Relaxed structures from a DFT study of the reaction Si-N + H2S → Si-SH + H-N of one molecule with one Si-N bond in amorphous Si3N4

They can include metastable forms, forms that only their symmetry keeps from distorting, and reference structures, such as a clean host or a free molecule. Many lattices were held, and may come from another functional. Learned potentials proposed many of the starting structures, and made any amorphous part.

A cell of the film with the gas or its products, at a minimum along the reaction's path (2 H, 64 N, 1 S and 48 Si atoms), relaxed in r2SCAN+rVV10:
115
Lattice="10.3632 -0.0408 -0.1365 -0.0434 10.8633 -0.0032 -0.1375 -0.0039 10.6154" pbc="T T T"
Si 5.686 2.191 0.117
N 7.421 10.561 0.169
N 2.204 7.401 0.343
N 4.699 3.584 0.417
Si 2.929 3.773 0.418
N 10.064 4.337 0.399
N 7.261 5.466 0.377
N 4.604 6.329 0.392
Si 1.388 8.936 0.383
N 1.804 2.369 0.575
N 2.589 10.147 0.791
Si 5.61 5.052 0.916
Si 9.035 7.864 0.882
N 9.139 1.797 0.987
N 10.277 9.021 1.118
Si 0.213 2.855 1.185
Si 8.747 5.04 1.269
Si 2.269 0.878 1.389
Si 3.185 6.513 1.413
N 2.514 4.94 1.732
N 7.555 8.208 1.74
N 6.343 1.774 1.785
Si 7.258 9.907 1.755
N 9.498 6.523 1.935
N 3.577 1.451 2.338
Si 7.964 2.214 2.256
N 0.957 0.476 2.372
N 8.112 3.917 2.382
N 5.518 10.12 2.391
Si 5.181 0.974 2.727
N 5.543 5.135 2.677
Si -0.005 9.926 2.738
N 0.643 3.115 2.903
N 3.658 7.283 2.852
N 8.6 10.253 2.901
Si 1.704 4.495 3.202
Si 4.569 8.789 3.209
Si 6.984 4.586 3.432
Si 10.28 7.047 3.415
Si 7.497 7.553 3.362
Si 0.83 1.586 3.657
Si 4.883 6.362 3.716
N 0.833 8.601 3.653
N 5.853 7.797 3.808
Si 3.425 2.198 3.916
H 6.013 10.176 3.865
N 8.147 1.728 3.957
N 3.056 3.884 4.127
N 0.864 5.732 4.125
N 7.608 5.996 4.057
Si 8.754 0.222 4.397
N 4.948 1.569 4.359
N 3.498 9.411 4.402
N 8.956 7.844 4.511
N 0.054 0.433 4.665
N 2.131 1.594 4.808
N 6.672 3.659 4.77
Si 2.003 8.679 4.912
S 6.088 10.221 5.231
H 6.512 8.954 5.33
Si 7.773 2.545 5.426
N 4.545 5.796 5.491
Si 8.158 6.439 5.644
Si 3.424 4.339 5.721
Si 1.306 0.537 5.845
Si 0.995 5.833 5.906
N 2.13 7.23 5.913
Si 5.885 4.596 5.986
Si 3.979 9.942 6.031
N 8.5 10.492 6.01
Si 5.217 1.812 6.067
Si 8.921 8.836 6.072
N 9.686 5.749 6.228
N 2.017 9.87 6.242
N 4.692 3.439 6.431
N 9.087 2.975 6.47
N 7.573 7.87 6.529
N 6.836 1.65 6.568
N 7.233 5.279 6.649
N 2.054 4.652 6.703
N 4.237 0.633 6.81
Si 3.605 7.135 6.818
N 4.663 8.483 6.82
Si 8.736 4.57 7.118
N 10.149 8.681 7.184
Si 7.685 0.346 7.388
N 0.692 0.815 7.385
Si 6.285 8.319 7.553
Si 9.924 1.994 7.724
Si 1.12 9.974 7.962
N 6.651 9.964 8.129
Si 3.583 1.037 8.34
Si 2.011 3.724 8.281
N 3.088 2.547 8.505
N 3.397 6.921 8.51
N 8.802 0.977 8.596
N 0.324 3.405 8.585
Si 10.042 7.823 8.692
N 2.671 10.479 8.696
N 8.562 4.984 8.755
N 6.181 7.048 8.769
N 0.492 6.331 8.898
Si 10.158 4.754 9.358
N 0.718 9.092 9.418
Si 7.554 6.203 9.46
Si 2.068 6.403 9.49
Si 4.714 7.311 9.631
N 2.246 4.722 9.706
Si 5.99 10.237 9.702
N 6.864 2.354 9.787
N 8.706 7.501 9.827
N 4.721 0.677 9.915
N 4.8 8.998 10.032
Si 3.53 10.148 10.096
Si 8.068 1.285 10.173

A cell of the film with the gas or its products, at a minimum along the reaction's path (2 H, 64 N, 1 S and 48 Si atoms), relaxed in r2SCAN+rVV10:
115
Lattice="10.3632 -0.0408 -0.1365 -0.0434 10.8633 -0.0032 -0.1375 -0.0039 10.6154" pbc="T T T"
Si 5.681 2.187 0.134
N 7.415 10.568 0.191
N 2.206 7.416 0.324
N 4.697 3.586 0.419
Si 2.928 3.787 0.416
N 10.062 4.351 0.392
N 7.256 5.478 0.368
N 4.601 6.332 0.378
Si 1.382 8.949 0.368
N 1.807 2.382 0.572
N 2.581 10.16 0.775
Si 5.607 5.056 0.907
Si 9.023 7.885 0.869
N 9.141 1.809 0.989
N 10.272 9.034 1.104
Si 0.213 2.868 1.179
Si 8.741 5.052 1.261
Si 2.274 0.888 1.387
Si 3.182 6.526 1.397
N 2.505 4.957 1.723
N 7.544 8.223 1.735
N 6.34 1.767 1.799
Si 7.237 9.924 1.791
N 9.483 6.541 1.926
N 3.582 1.451 2.336
Si 7.961 2.222 2.255
N 0.956 0.49 2.366
N 8.104 3.926 2.369
N 5.527 10.124 2.45
N 5.54 5.136 2.671
Si -0.011 9.942 2.723
Si 5.187 0.964 2.769
N 3.663 7.294 2.832
N 0.639 3.132 2.895
N 8.607 10.265 2.897
Si 1.691 4.517 3.194
Si 4.579 8.807 3.191
Si 7.507 7.542 3.341
Si 6.982 4.589 3.429
Si 10.271 7.064 3.405
N 0.824 8.615 3.638
Si 0.818 1.601 3.651
Si 4.862 6.355 3.704
N 5.851 7.776 3.799
Si 3.409 2.235 3.894
N 8.164 1.749 3.95
N 7.617 5.995 4.049
N 3.042 3.919 4.121
N 0.852 5.751 4.117
N 4.931 1.662 4.35
Si 8.736 0.227 4.396
N 3.491 9.406 4.38
N 8.949 7.855 4.498
N 0.041 0.453 4.663
N 2.123 1.619 4.798
N 6.681 3.673 4.779
Si 1.993 8.688 4.894
H 6.216 8.895 4.881
S 6.098 10.25 5.05
Si 7.776 2.547 5.418
N 4.541 5.813 5.484
Si 8.154 6.455 5.636
Si 3.42 4.357 5.719
Si 1.296 0.56 5.832
Si 0.991 5.849 5.9
N 2.128 7.246 5.901
Si 5.208 1.839 6.049
Si 5.884 4.616 5.984
Si 3.952 9.963 5.994
N 8.5 10.508 6.018
Si 8.91 8.849 6.06
N 9.682 5.758 6.222
N 2.016 9.89 6.219
N 4.693 3.463 6.439
H 6.281 10.164 6.356
N 6.83 1.602 6.524
N 9.068 2.982 6.486
N 7.57 7.885 6.514
N 7.228 5.302 6.649
N 2.05 4.668 6.698
N 4.263 0.631 6.791
Si 3.61 7.163 6.798
N 4.674 8.513 6.783
Si 8.727 4.586 7.113
N 10.15 8.689 7.165
Si 7.724 0.364 7.413
N 0.689 0.826 7.379
Si 6.292 8.322 7.539
Si 9.933 2.011 7.73
Si 1.119 9.984 7.947
N 6.682 9.967 8.152
Si 3.593 1.035 8.324
Si 2.016 3.735 8.273
N 3.078 2.539 8.469
N 3.399 6.946 8.491
N 8.817 0.998 8.617
N 0.33 3.422 8.583
Si 10.04 7.835 8.678
N 2.679 10.476 8.674
N 8.558 4.994 8.751
N 6.176 7.056 8.756
N 0.492 6.342 8.891
Si 10.153 4.768 9.351
N 0.711 9.106 9.403
Si 7.55 6.215 9.451
Si 2.073 6.414 9.473
Si 4.713 7.321 9.622
N 2.267 4.733 9.692
Si 5.993 10.243 9.718
N 6.856 2.351 9.795
N 8.701 7.514 9.814
N 4.718 0.681 9.909
N 4.8 9.005 10.03
Si 3.526 10.154 10.085
Si 8.065 1.29 10.191

A cell of the film with the gas or its products, at a minimum along the reaction's path (2 H, 64 N, 1 S and 48 Si atoms), relaxed in r2SCAN+rVV10:
115
Lattice="10.3632 -0.0408 -0.1365 -0.0434 10.8633 -0.0032 -0.1375 -0.0039 10.6154" pbc="T T T"
Si 5.692 2.181 0.197
N 7.496 10.569 0.188
N 2.254 7.408 0.332
N 10.05 4.336 0.424
N 7.261 5.503 0.424
Si 1.44 8.936 0.355
N 4.707 3.581 0.456
Si 2.93 3.77 0.472
N 4.614 6.345 0.46
N 1.783 2.381 0.578
N 2.534 10.233 0.7
Si 9.122 7.794 0.939
N 9.153 1.805 1.024
Si 5.612 5.05 0.961
Si 0.217 2.871 1.225
Si 8.742 5.041 1.306
N 0.015 9.003 1.277
Si 2.3 0.927 1.407
Si 3.162 6.502 1.45
H 5.244 9.682 1.502
Si 7.763 9.945 1.744
N 6.328 1.63 1.831
N 2.489 4.934 1.753
N 7.667 8.251 1.808
N 9.566 6.478 1.979
N 3.581 1.593 2.321
Si 7.944 2.213 2.293
N 4.763 10.027 2.336
N 8.05 3.925 2.386
N 1.115 0.462 2.501
Si 5.091 0.864 2.749
N 5.502 5.104 2.719
Si 0.23 9.871 2.733
N 8.991 10.362 2.847
N 0.665 3.119 2.938
N 3.493 7.201 2.963
Si 1.704 4.507 3.245
Si 4.351 8.712 3.344
Si 6.976 4.642 3.466
Si 10.27 7.032 3.487
Si 7.392 7.739 3.513
Si 0.868 1.611 3.74
Si 4.791 6.298 3.75
N 0.901 8.57 3.719
N 5.697 7.748 3.822
Si 3.451 2.238 3.925
S 6.9 10.061 3.941
N 8.268 1.79 3.952
N 7.564 6.083 4.069
N 3.077 3.924 4.157
N 0.858 5.718 4.196
Si 8.794 0.236 4.43
N 4.937 1.501 4.351
N 8.995 7.859 4.551
N 3.498 9.386 4.639
H 5.808 10.013 4.735
N 0.061 0.597 4.829
N 6.693 3.67 4.787
N 2.195 1.64 4.891
Si 1.974 8.658 5.042
Si 7.802 2.538 5.41
N 4.515 5.769 5.583
Si 8.137 6.445 5.664
Si 3.409 4.29 5.782
Si 1.313 0.631 5.945
Si 5.242 1.733 6.012
Si 5.881 4.559 6.019
Si 0.984 5.813 5.972
N 2.124 7.214 6.015
Si 8.897 8.831 6.097
N 8.493 10.48 6.061
N 9.663 5.746 6.266
N 1.937 9.888 6.338
Si 3.78 9.885 6.3
N 4.703 3.364 6.418
N 6.849 1.531 6.458
N 9.047 2.981 6.534
N 7.534 7.88 6.503
N 7.206 5.284 6.682
N 4.352 0.55 6.833
N 2.04 4.613 6.752
Si 3.662 7.076 6.825
N 4.687 8.489 6.85
Si 8.703 4.58 7.154
N 10.118 8.668 7.219
Si 7.69 0.315 7.387
N 0.694 0.835 7.5
Si 6.3 8.336 7.557
Si 9.899 2.011 7.777
Si 1.089 9.987 7.999
N 6.67 9.955 8.167
Si 2.009 3.691 8.326
Si 3.663 1.013 8.355
N 3.076 2.488 8.461
N 3.451 6.902 8.531
N 8.759 1.008 8.622
N 0.32 3.406 8.636
N 2.761 10.413 8.639
Si 10.06 7.803 8.71
N 8.554 5.001 8.789
N 6.208 7.077 8.808
N 0.522 6.313 8.924
Si 10.145 4.757 9.388
N 0.735 9.079 9.418
Si 7.563 6.225 9.507
Si 2.111 6.377 9.495
N 2.301 4.699 9.726
Si 4.74 7.306 9.679
Si 6.042 10.214 9.742
N 4.767 0.668 9.931
N 6.87 2.416 9.885
N 8.75 7.488 9.88
N 4.834 9 10.106
Si 3.555 10.152 10.095
Si 8.087 1.348 10.197

A cell of the film after the reaction (2 H, 64 N, 1 S and 48 Si atoms), relaxed in r2SCAN+rVV10:
115
Lattice="10.3632 -0.0408 -0.1365 -0.0434 10.8633 -0.0032 -0.1375 -0.0039 10.6154" pbc="T T T"
Si 5.694 2.165 0.231
N 2.275 7.427 0.339
Si 1.437 8.941 0.344
N 7.481 10.545 0.25
N 10.062 4.359 0.431
N 7.27 5.51 0.422
N 4.626 6.339 0.447
N 4.716 3.584 0.471
Si 2.941 3.794 0.474
N 1.79 2.411 0.575
N 2.543 10.25 0.686
Si 9.1 7.851 0.928
N 9.171 1.802 1.019
Si 5.625 5.052 0.957
Si 0.218 2.885 1.222
Si 8.746 5.054 1.303
N 0.022 9.017 1.268
Si 2.298 0.965 1.398
Si 3.198 6.521 1.453
H 3.895 10.027 1.703
N 2.499 4.964 1.757
N 7.633 8.253 1.825
N 6.33 1.648 1.871
Si 7.602 9.96 1.877
N 9.532 6.516 1.981
N 3.592 1.576 2.324
Si 7.962 2.211 2.28
N 4.763 10.024 2.259
N 8.064 3.921 2.372
N 1.105 0.486 2.478
N 5.534 5.133 2.723
Si 0.215 9.898 2.719
Si 5.115 0.843 2.841
N 0.666 3.137 2.933
N 8.972 10.312 2.865
N 3.592 7.232 2.953
Si 1.698 4.532 3.241
Si 4.448 8.734 3.335
Si 7.479 7.568 3.426
Si 6.98 4.586 3.466
Si -0.076 7.1 3.607
Si 0.842 1.619 3.734
N 0.911 8.588 3.71
Si 4.852 6.326 3.775
N 8.319 1.801 3.944
Si 3.412 2.281 3.907
N 5.812 7.787 3.859
S 6.645 10.473 3.954
N 7.604 6 4.088
N 3.065 3.966 4.159
N 0.854 5.745 4.187
Si 8.799 0.213 4.405
N 4.879 1.627 4.378
N 8.965 7.859 4.526
H 6.238 9.316 4.56
N 3.553 9.358 4.639
N 0.069 0.552 4.81
N 6.695 3.647 4.801
N 2.16 1.679 4.882
Si 2.007 8.668 5.019
Si 7.817 2.525 5.412
N 4.549 5.792 5.574
Si 8.146 6.431 5.683
Si 3.421 4.317 5.781
Si 1.316 0.636 5.927
Si 5.229 1.774 6.025
Si 5.895 4.562 6.031
Si 0.996 5.83 5.967
N 2.14 7.224 5.999
N 8.445 10.453 6.019
Si 8.889 8.825 6.084
N 9.679 5.749 6.272
N 1.962 9.901 6.312
Si 3.811 9.9 6.284
N 6.846 1.529 6.452
N 9.055 2.974 6.538
N 4.705 3.404 6.459
N 7.544 7.867 6.518
N 7.226 5.272 6.689
N 4.361 0.566 6.836
N 2.049 4.635 6.752
Si 3.671 7.097 6.826
N 4.706 8.501 6.854
Si 8.725 4.573 7.162
N 10.124 8.674 7.198
Si 7.679 0.303 7.382
N 0.687 0.834 7.481
Si 6.311 8.34 7.574
Si 9.899 2.005 7.784
Si 1.096 9.994 7.978
N 6.683 9.951 8.195
Si 2.013 3.704 8.322
Si 3.669 1.027 8.355
N 3.072 2.498 8.462
N 3.451 6.905 8.524
N 8.758 0.991 8.62
N 0.321 3.414 8.634
N 2.747 10.436 8.624
Si 10.059 7.816 8.701
N 8.565 5.008 8.794
N 6.211 7.066 8.804
N 0.524 6.33 8.934
Si 10.156 4.768 9.393
N 0.741 9.089 9.404
Si 7.569 6.23 9.505
Si 2.117 6.391 9.498
N 2.301 4.712 9.726
Si 4.743 7.306 9.668
Si 6.043 10.198 9.787
N 4.761 0.666 9.933
N 6.873 2.387 9.912
N 8.743 7.508 9.873
N 4.813 8.99 10.06
Si 3.56 10.15 10.054
Si 8.084 1.303 10.215
